Relaxed crystal structures

IrAl4 (Cmmm), relaxed in r2SCAN:
{"group": "Cmmm", "cell": {"a": 4.177, "b": 8.812, "c": 4.439}, "sites": [["Ir", "2a", 0, 0, 0], ["Al", "4i", 0, 0.3438, 0], ["Al", "4j", 0, 0.1467, 0.5]]}

CuAl4 (Cmmm), relaxed in r2SCAN:
{"group": "Cmmm", "cell": {"a": 4.083, "b": 9.948, "c": 3.964}, "sites": [["Cu", "2a", 0, 0, 0], ["Al", "4i", 0, 0.3578, 0], ["Al", "4j", 0, 0.1534, 0.5]]}

IrAl4 (C2/m), relaxed in r2SCAN:
{"group": "C2/m", "cell": {"a": 8.679, "b": 4.182, "c": 4.521, "beta": 89.5}, "sites": [["Ir", "2a", 0, 0, 0], ["Al", "4i", 0.1465, 0, 0.4935], ["Al", "4i", 0.3436, 0, 0.937]]}

PtAl4 (Cmmm), relaxed in r2SCAN:
{"group": "Cmmm", "cell": {"a": 4.211, "b": 9.513, "c": 4.189}, "sites": [["Pt", "2a", 0, 0, 0], ["Al", "4i", 0, 0.3518, 0], ["Al", "4j", 0, 0.1536, 0.5]]}

PtAl4 (C2/m), relaxed in r2SCAN:
{"group": "C2/m", "cell": {"a": 8.357, "b": 4.371, "c": 4.602, "beta": 90.89}, "sites": [["Pt", "2a", 0, 0, 0], ["Al", "4i", 0.1547, 0, 0.5193], ["Al", "4i", 0.345, 0, 0.0902]]}

PtAl4 (C2/m), relaxed in r2SCAN:
{"group": "C2/m", "cell": {"a": 12.359, "b": 4.412, "c": 8.092, "beta": 130.16}, "sites": [["Pt", "4i", 0.052, 0, 0.3055], ["Al", "4i", 0.1481, 0, 0.0989], ["Al", "4i", 0.1591, 0, 0.7039], ["Al", "4i", 0.3242, 0, 0.53], ["Al", "4i", 0.3935, 0, 0.141]]}

IrAl4 (C2/m), relaxed in r2SCAN:
{"group": "C2/m", "cell": {"a": 12.499, "b": 4.3, "c": 8.194, "beta": 130.45}, "sites": [["Ir", "4i", 0.0507, 0, 0.3023], ["Al", "4i", 0.1434, 0, 0.1008], ["Al", "4i", 0.1494, 0, 0.6898], ["Al", "4i", 0.322, 0, 0.5384], ["Al", "4i", 0.398, 0, 0.1449]]}

RuAl4 (Cmmm), relaxed in r2SCAN:
{"group": "Cmmm", "cell": {"a": 4.158, "b": 9.036, "c": 4.312}, "sites": [["Ru", "2a", 0, 0, 0], ["Al", "4i", 0, 0.3453, 0], ["Al", "4j", 0, 0.1439, 0.5]]}

CrAl4 (Im-3m), relaxed in PBEsol:
{"group": "Im-3m", "cell": {"a": 5.642}, "sites": [["Cr", "2a", 0, 0, 0], ["Al", "8c", 0.25, 0.25, 0.25]]}

IrAl4 (C2/m), relaxed in r2SCAN:
{"group": "C2/m", "cell": {"a": 8.659, "b": 8.965, "c": 4.571, "beta": 116.54}, "sites": [["Ir", "4g", 0, 0.2375, 0], ["Al", "4i", 0.1708, 0, 0.1555], ["Al", "4i", 0.5575, 0, 0.2944], ["Al", "8j", 0.3259, 0.3061, 0.33]]}

NiAl4 (Imma), relaxed in r2SCAN:
{"group": "Imma", "cell": {"a": 4.26, "b": 7.821, "c": 9.198}, "sites": [["Ni", "4e", 0, 0.25, 0.048], ["Al", "4e", 0, 0.25, 0.3279], ["Al", "4e", 0, 0.25, 0.6092], ["Al", "8h", 0, 0.0373, 0.8525]]}
